Relaxed structures from a DFT study of Nb(CH3O)5 adsorbed on Si-terminated NbSi2(10-12)

They can include metastable forms and reference structures, such as a clean host or a free molecule. Learned potentials proposed many of the starting structures, and made any amorphous part.

A slab (C5H15Nb37O5Si80), relaxed in rev-vdW-DF2 with the first 60 atoms held:
142
Lattice="14.3393 0 0 -1.4309 14.2677 0 0 0 25" pbc="T T F"
Si 10.837 1.617 6
Si 6.56 2.243 6.037
Si -0.275 5.184 6
Si 9.787 5.81 6.037
Si 2.952 8.751 6
Si 13.014 9.377 6.037
Si 6.179 12.318 6
Si 1.902 12.944 6.037
Si 13.782 0.504 6.487
Si 2.67 4.071 6.487
Si 5.897 7.638 6.487
Si 9.124 11.205 6.487
Nb 8.364 0.541 6.881
Si 4.105 1.081 6.863
Nb 11.592 4.108 6.881
Si 7.332 4.648 6.863
Nb 0.479 7.675 6.881
Si 10.559 8.215 6.863
Nb 3.706 11.241 6.881
Si -0.553 11.782 6.863
Nb 0.284 2.986 7.313
Nb 3.511 6.553 7.313
Nb 6.738 10.12 7.313
Nb 9.965 13.687 7.313
Nb 1.702 0.082 7.744
Nb 4.929 3.648 7.744
Nb 8.156 7.215 7.744
Nb 11.384 10.782 7.744
Si 9.119 3.031 7.763
Si 12.346 6.598 7.763
Si 1.234 10.165 7.763
Si 4.461 13.732 7.763
Si 12.238 1.901 8.138
Si 1.126 5.468 8.138
Si 4.353 9.035 8.138
Si 7.58 12.602 8.138
Si 6.803 2.023 8.588
Si 2.526 2.649 8.626
Si 10.03 5.59 8.588
Si 5.753 6.216 8.626
Si 13.257 9.157 8.588
Si 8.981 9.783 8.626
Si 2.145 12.724 8.588
Si 12.208 13.35 8.626
Si 9.748 0.911 9.076
Si 12.975 4.478 9.076
Si 1.863 8.045 9.076
Si 5.09 11.611 9.076
Nb 4.331 0.947 9.47
Si 0.071 1.487 9.451
Nb 7.558 4.514 9.47
Si 3.298 5.054 9.451
Nb 10.785 8.081 9.47
Si 6.525 8.621 9.451
Nb -0.327 11.648 9.47
Si 9.753 12.188 9.451
Nb 10.589 3.393 9.901
Nb -0.523 6.959 9.901
Nb 2.704 10.526 9.901
Nb 5.931 14.093 9.901
Nb 12.001 0.497 10.315
Nb 0.892 4.064 10.303
Si 8.308 7.004 10.319
Nb 4.121 7.627 10.308
Si 11.542 10.561 10.317
Nb 7.352 11.19 10.305
Si 0.418 14.116 10.32
Si 5.124 3.442 10.37
Si 11.454 5.877 10.693
Si 0.332 9.44 10.708
Si 3.579 12.993 10.704
Si 8.218 2.31 10.752
Si 2.677 2.398 11.187
Si 12.844 3.063 11.166
Si 5.928 5.952 11.242
Si 1.711 6.651 11.173
Si 4.955 10.19 11.177
Si 8.165 13.765 11.185
Si 9.182 9.567 11.257
Si 12.405 13.135 11.266
Si 5.766 1.318 11.67
Si 8.959 4.893 11.656
Si 12.165 8.461 11.695
Si 1.042 12.023 11.688
Nb 0.309 1.377 12.041
Nb 3.499 4.968 12.008
Nb 6.759 8.524 12.026
Nb 9.99 12.078 12.031
Si 10.485 1.874 12.225
Si 13.693 5.478 12.213
Si 2.56 9.001 12.208
Si 5.809 12.593 12.235
Nb 3.372 0.19 12.39
Nb 9.82 7.341 12.401
Nb 13.034 10.907 12.4
Nb 6.551 3.763 12.631
Nb 11.216 4.467 12.836
Nb 3.281 11.521 12.8
Si 1.146 3.807 12.924
Nb 0.068 8.021 12.865
Si 12.293 0.229 12.954
Nb 7.974 0.912 12.989
Si 4.399 7.298 12.957
Si 7.593 10.923 12.951
Si 7.474 6.282 13.098
Si 3.947 2.756 13.216
Si 10.674 9.774 13.197
Si -0.418 13.342 13.209
Si 9.026 3.373 13.523
Si 12.828 2.621 13.565
Si 1.683 6.191 13.571
Si 12.149 6.878 13.603
Si 4.834 9.641 13.569
Si 1.024 10.424 13.593
Si 8.237 13.275 13.574
Si 4.13 13.769 13.655
O 6.276 3.726 14.827
Nb 5.809 1.761 14.977
O 3.748 2.483 14.972
O 7.764 1.266 15.13
O 4.137 13.922 15.44
H 3.595 4.478 15.59
H 6.175 5.597 15.695
H 2.125 3.465 15.807
H 7.766 4.778 15.824
H 5.981 12.982 15.761
C 3.222 3.482 15.877
C 6.673 4.629 15.863
H 9.371 2.265 15.99
C 8.7 1.412 16.195
H 9.31 0.495 16.258
C 5 13.096 16.252
H 4.527 12.11 16.36
H 6.384 4.206 16.835
O 5.748 2.039 16.933
H 3.548 3.235 16.892
H 8.151 1.589 17.132
H 5.13 13.569 17.231
H 4.412 0.57 17.611
C 5.101 1.351 17.98
H 4.518 2.065 18.589
H 5.839 0.876 18.652

A slab (C5H15Nb37O5Si80), relaxed in rev-vdW-DF2 with the first 60 atoms held:
142
Lattice="14.3393 0 0 -1.4309 14.2677 0 0 0 25" pbc="T T F"
Si 10.837 1.617 6
Si 6.56 2.243 6.037
Si -0.275 5.184 6
Si 9.787 5.81 6.037
Si 2.952 8.751 6
Si 13.014 9.377 6.037
Si 6.179 12.318 6
Si 1.902 12.944 6.037
Si 13.782 0.504 6.487
Si 2.67 4.071 6.487
Si 5.897 7.638 6.487
Si 9.124 11.205 6.487
Nb 8.364 0.541 6.881
Si 4.105 1.081 6.863
Nb 11.592 4.108 6.881
Si 7.332 4.648 6.863
Nb 0.479 7.675 6.881
Si 10.559 8.215 6.863
Nb 3.706 11.241 6.881
Si -0.553 11.782 6.863
Nb 0.284 2.986 7.313
Nb 3.511 6.553 7.313
Nb 6.738 10.12 7.313
Nb 9.965 13.687 7.313
Nb 1.702 0.082 7.744
Nb 4.929 3.648 7.744
Nb 8.156 7.215 7.744
Nb 11.384 10.782 7.744
Si 9.119 3.031 7.763
Si 12.346 6.598 7.763
Si 1.234 10.165 7.763
Si 4.461 13.732 7.763
Si 12.238 1.901 8.138
Si 1.126 5.468 8.138
Si 4.353 9.035 8.138
Si 7.58 12.602 8.138
Si 6.803 2.023 8.588
Si 2.526 2.649 8.626
Si 10.03 5.59 8.588
Si 5.753 6.216 8.626
Si 13.257 9.157 8.588
Si 8.981 9.783 8.626
Si 2.145 12.724 8.588
Si 12.208 13.35 8.626
Si 9.748 0.911 9.076
Si 12.975 4.478 9.076
Si 1.863 8.045 9.076
Si 5.09 11.611 9.076
Nb 4.331 0.947 9.47
Si 0.071 1.487 9.451
Nb 7.558 4.514 9.47
Si 3.298 5.054 9.451
Nb 10.785 8.081 9.47
Si 6.525 8.621 9.451
Nb -0.327 11.648 9.47
Si 9.753 12.188 9.451
Nb 10.589 3.393 9.901
Nb -0.523 6.959 9.901
Nb 2.704 10.526 9.901
Nb 5.931 14.093 9.901
Nb 12.01 0.485 10.31
Si 5.072 3.424 10.313
Nb 0.888 4.058 10.324
Si 8.303 7.024 10.312
Nb 4.119 7.636 10.311
Si 11.558 10.551 10.307
Nb 7.353 11.222 10.338
Si 0.424 14.126 10.317
Si 8.211 2.295 10.731
Si 11.446 5.884 10.718
Si 0.335 9.439 10.71
Si 3.568 13.002 10.711
Si 12.835 3.037 11.141
Si 8.184 13.771 11.145
Si 5.95 6.021 11.24
Si 1.726 6.63 11.172
Si 4.952 10.211 11.183
Si 12.414 13.122 11.239
Si 2.717 2.424 11.253
Si 9.175 9.57 11.252
Si 8.962 4.961 11.645
Si 5.748 1.335 11.716
Si 12.153 8.451 11.714
Si 1.05 12.024 11.706
Nb 0.29 1.373 12.042
Nb 3.529 4.942 12.05
Nb 6.762 8.526 12.048
Nb 10.012 12.077 11.997
Si 10.449 1.847 12.069
Si 13.67 5.476 12.195
Si 2.579 9.038 12.211
Si 5.818 12.568 12.256
Nb 3.371 0.2 12.388
Nb 6.541 3.819 12.402
Nb 9.797 7.349 12.404
Nb 13.041 10.901 12.399
Nb 11.211 4.407 12.845
Si 4.391 7.359 12.95
Nb 0.061 8.016 12.861
Nb 3.3 11.586 12.87
Si 12.243 0.296 12.951
Nb 8.075 0.903 13.008
Si 1.157 3.862 12.965
Si 7.639 10.948 12.973
Si 4.197 2.625 13.204
Si 7.396 6.233 13.21
Si 10.652 9.774 13.195
Si -0.46 13.341 13.188
Si 8.785 3.378 13.437
Si 1.739 6.25 13.584
Si 12.134 6.845 13.614
Si 4.902 9.73 13.582
Si 1.027 10.427 13.602
Si 8.4 13.277 13.593
Si 4.24 13.971 13.553
Si 13.138 2.916 13.664
Nb 10.492 1.579 14.807
O 9.921 3.775 14.782
O 8.423 1.24 15.139
O 8.871 13.606 15.238
H 13.936 0.567 15.349
O 12.756 2.302 15.254
H 10.787 12.789 15.483
H 9.118 5.499 15.629
C 13.653 1.428 15.978
C 9.588 4.565 15.964
C 9.816 12.837 16.005
H 9.423 11.818 16.135
H 6.405 13.727 16.074
C 7.844 0.549 16.247
H 0.218 1.992 16.249
H 6.807 0.902 16.36
H 10.527 4.777 16.488
H 8.9 3.984 16.592
O 10.589 1.609 16.769
H 13.143 1.078 16.881
H 9.924 13.33 16.98
H 8.428 0.768 17.152
H 11.897 3.059 17.517
C 11.137 2.326 17.843
H 10.341 2.866 18.388
H 11.612 1.631 18.559

A slab (C5H15Nb37O5Si80), relaxed in rev-vdW-DF2 with the first 60 atoms held:
142
Lattice="14.3393 0 0 -1.4309 14.2677 0 0 0 25" pbc="T T F"
Si 10.837 1.617 6
Si 6.56 2.243 6.037
Si -0.275 5.184 6
Si 9.787 5.81 6.037
Si 2.952 8.751 6
Si 13.014 9.377 6.037
Si 6.179 12.318 6
Si 1.902 12.944 6.037
Si 13.782 0.504 6.487
Si 2.67 4.071 6.487
Si 5.897 7.638 6.487
Si 9.124 11.205 6.487
Nb 8.364 0.541 6.881
Si 4.105 1.081 6.863
Nb 11.592 4.108 6.881
Si 7.332 4.648 6.863
Nb 0.479 7.675 6.881
Si 10.559 8.215 6.863
Nb 3.706 11.241 6.881
Si -0.553 11.782 6.863
Nb 0.284 2.986 7.313
Nb 3.511 6.553 7.313
Nb 6.738 10.12 7.313
Nb 9.965 13.687 7.313
Nb 1.702 0.082 7.744
Nb 4.929 3.648 7.744
Nb 8.156 7.215 7.744
Nb 11.384 10.782 7.744
Si 9.119 3.031 7.763
Si 12.346 6.598 7.763
Si 1.234 10.165 7.763
Si 4.461 13.732 7.763
Si 12.238 1.901 8.138
Si 1.126 5.468 8.138
Si 4.353 9.035 8.138
Si 7.58 12.602 8.138
Si 6.803 2.023 8.588
Si 2.526 2.649 8.626
Si 10.03 5.59 8.588
Si 5.753 6.216 8.626
Si 13.257 9.157 8.588
Si 8.981 9.783 8.626
Si 2.145 12.724 8.588
Si 12.208 13.35 8.626
Si 9.748 0.911 9.076
Si 12.975 4.478 9.076
Si 1.863 8.045 9.076
Si 5.09 11.611 9.076
Nb 4.331 0.947 9.47
Si 0.071 1.487 9.451
Nb 7.558 4.514 9.47
Si 3.298 5.054 9.451
Nb 10.785 8.081 9.47
Si 6.525 8.621 9.451
Nb -0.327 11.648 9.47
Si 9.753 12.188 9.451
Nb 10.589 3.393 9.901
Nb -0.523 6.959 9.901
Nb 2.704 10.526 9.901
Nb 5.931 14.093 9.901
Nb 12 0.491 10.323
Si 5.075 3.455 10.312
Nb 0.891 4.068 10.312
Si 8.334 6.981 10.307
Nb 4.127 7.655 10.34
Si 11.536 10.557 10.316
Nb 7.351 11.187 10.31
Si 0.412 14.126 10.313
Si 8.218 2.32 10.714
Si 11.447 5.872 10.71
Si 0.339 9.437 10.711
Si 3.552 12.996 10.735
Si 4.955 10.202 11.147
Si 8.182 13.745 11.134
Si 2.724 2.454 11.242
Si 12.837 3.063 11.177
Si 1.725 6.642 11.184
Si 9.19 9.554 11.237
Si 5.948 6.003 11.251
Si 12.396 13.126 11.253
Si 5.732 1.392 11.646
Si 8.928 4.882 11.715
Si 12.158 8.458 11.711
Si 1.091 12.042 11.713
Nb 0.303 1.374 12.048
Nb 3.537 4.958 12.048
Nb 6.79 8.51 11.995
Nb 9.967 12.069 12.047
Si 5.784 12.558 12.065
Si 10.441 1.9 12.194
Si 13.689 5.467 12.208
Si 2.594 8.992 12.254
Nb 3.31 0.251 12.407
Nb 6.569 3.781 12.404
Nb 9.815 7.332 12.399
Nb 13.051 10.902 12.386
Nb 7.982 0.839 12.832
Nb 11.173 4.444 12.861
Nb 0.071 8.013 12.868
Si 12.255 0.272 12.967
Si 1.163 3.784 12.952
Si 4.412 7.385 12.977
Si 7.572 11.012 12.951
Nb 3.43 11.603 13.021
Si 4.172 2.665 13.213
Si 7.426 6.205 13.194
Si 10.641 9.771 13.2
Si -0.47 13.325 13.206
Si 1.008 10.396 13.527
Si 4.119 14.089 13.453
Si 12.82 2.645 13.585
Si 8.908 3.27 13.611
Si 1.668 6.152 13.581
Si 12.14 6.855 13.601
Si 5.216 9.713 13.6
Si 8.418 13.518 13.651
O 6.697 0.217 14.785
Nb 5.751 12.245 14.833
O 3.696 11.81 15.183
O 5.698 10.041 15.261
O 8.068 12.914 15.251
H 7.694 9.398 15.381
H 6.155 2.045 15.617
H 3.084 9.852 15.645
C 6.383 1.026 15.958
C 6.761 9.372 15.971
H 6.467 8.327 16.145
C 3.158 10.852 16.105
H 9.64 0.472 16.293
H 2.147 11.189 16.384
C 8.499 13.679 16.395
H 5.517 0.591 16.474
H 9.595 13.611 16.471
H 7.269 1.022 16.604
O 5.916 12.453 16.77
H 6.903 9.898 16.924
H 3.789 10.774 16.998
H 8.032 13.245 17.285
H 4.127 12.868 17.766
C 5.181 12.598 17.956
H 5.197 11.664 18.545
H 5.634 13.394 18.575

A slab (C5H15Nb37O5Si80), relaxed in rev-vdW-DF2 with the first 60 atoms held:
142
Lattice="14.3393 0 0 -1.4309 14.2677 0 0 0 25" pbc="T T F"
Si 10.837 1.617 6
Si 6.56 2.243 6.037
Si -0.275 5.184 6
Si 9.787 5.81 6.037
Si 2.952 8.751 6
Si 13.014 9.377 6.037
Si 6.179 12.318 6
Si 1.902 12.944 6.037
Si 13.782 0.504 6.487
Si 2.67 4.071 6.487
Si 5.897 7.638 6.487
Si 9.124 11.205 6.487
Nb 8.364 0.541 6.881
Si 4.105 1.081 6.863
Nb 11.592 4.108 6.881
Si 7.332 4.648 6.863
Nb 0.479 7.675 6.881
Si 10.559 8.215 6.863
Nb 3.706 11.241 6.881
Si -0.553 11.782 6.863
Nb 0.284 2.986 7.313
Nb 3.511 6.553 7.313
Nb 6.738 10.12 7.313
Nb 9.965 13.687 7.313
Nb 1.702 0.082 7.744
Nb 4.929 3.648 7.744
Nb 8.156 7.215 7.744
Nb 11.384 10.782 7.744
Si 9.119 3.031 7.763
Si 12.346 6.598 7.763
Si 1.234 10.165 7.763
Si 4.461 13.732 7.763
Si 12.238 1.901 8.138
Si 1.126 5.468 8.138
Si 4.353 9.035 8.138
Si 7.58 12.602 8.138
Si 6.803 2.023 8.588
Si 2.526 2.649 8.626
Si 10.03 5.59 8.588
Si 5.753 6.216 8.626
Si 13.257 9.157 8.588
Si 8.981 9.783 8.626
Si 2.145 12.724 8.588
Si 12.208 13.35 8.626
Si 9.748 0.911 9.076
Si 12.975 4.478 9.076
Si 1.863 8.045 9.076
Si 5.09 11.611 9.076
Nb 4.331 0.947 9.47
Si 0.071 1.487 9.451
Nb 7.558 4.514 9.47
Si 3.298 5.054 9.451
Nb 10.785 8.081 9.47
Si 6.525 8.621 9.451
Nb -0.327 11.648 9.47
Si 9.753 12.188 9.451
Nb 10.589 3.393 9.901
Nb -0.523 6.959 9.901
Nb 2.704 10.526 9.901
Nb 5.931 14.093 9.901
Nb 12.005 0.498 10.299
Si 5.089 3.432 10.322
Nb 0.897 4.064 10.312
Si 8.303 6.993 10.309
Nb 4.121 7.621 10.306
Si 11.523 10.579 10.301
Nb 7.347 11.201 10.306
Si 0.439 14.153 10.32
Si 8.219 2.306 10.71
Si 11.453 5.859 10.701
Si 0.362 9.399 10.727
Si 3.578 13.006 10.688
Si 2.739 2.437 11.247
Si 12.839 3.057 11.16
Si 1.719 6.644 11.191
Si 4.961 10.204 11.181
Si 8.169 13.776 11.176
Si 5.956 6 11.266
Si 9.15 9.582 11.275
Si 12.379 13.149 11.277
Si 5.709 1.337 11.708
Si 8.926 4.892 11.707
Si 12.193 8.438 11.673
Si 1.083 12.058 11.671
Nb 0.316 1.396 12.032
Nb 3.531 4.958 12.043
Nb 6.77 8.52 12.047
Nb 9.989 12.109 12.021
Si 10.458 1.893 12.212
Si 13.726 5.446 12.21
Si 2.611 9.01 12.207
Si 5.828 12.607 12.229
Nb 13.09 10.893 12.335
Nb 3.368 0.211 12.398
Nb 6.583 3.775 12.408
Nb 9.813 7.334 12.351
Nb 3.339 11.617 12.825
Si 12.282 0.233 12.937
Nb 7.969 0.9 12.869
Nb 11.184 4.423 12.856
Si 4.399 7.372 12.948
Si 1.183 3.795 12.957
Nb 0.047 8.064 12.979
Si 7.619 10.937 12.951
Si 4.187 2.642 13.219
Si 7.448 6.211 13.216
Si 10.802 9.863 13.191
Si -0.455 13.362 13.226
Si 12.08 6.746 13.483
Si 12.866 2.645 13.562
Si 8.911 3.296 13.604
Si 1.721 6.195 13.581
Si 4.927 9.745 13.586
Si 1.128 10.456 13.589
Si 8.157 13.321 13.574
Si 4.273 13.997 13.59
O 10.987 9.866 14.938
O -0.765 12.936 14.891
Nb 13.073 10.579 15.089
O -0.799 8.647 15.153
O 0.817 10.667 15.369
H 1.826 0.17 15.781
H 10.545 7.996 15.763
H 9.212 9.201 15.787
H 0.051 0.384 15.927
C 10.295 9.059 15.912
H 1.874 12.384 15.933
C -0.561 13.915 15.941
H 11.14 13.019 16.016
H -0.576 6.87 16.181
C -0.369 7.942 16.323
C 1.663 11.37 16.302
H 2.606 10.816 16.403
H 0.715 8.085 16.462
O 12.274 11.377 16.662
H 10.232 11.721 16.837
C 11.186 12.275 16.83
H 10.614 9.388 16.91
H -0.551 13.389 16.903
H 13.427 8.31 17.209
H 1.139 11.413 17.267
H 11.296 12.8 17.793
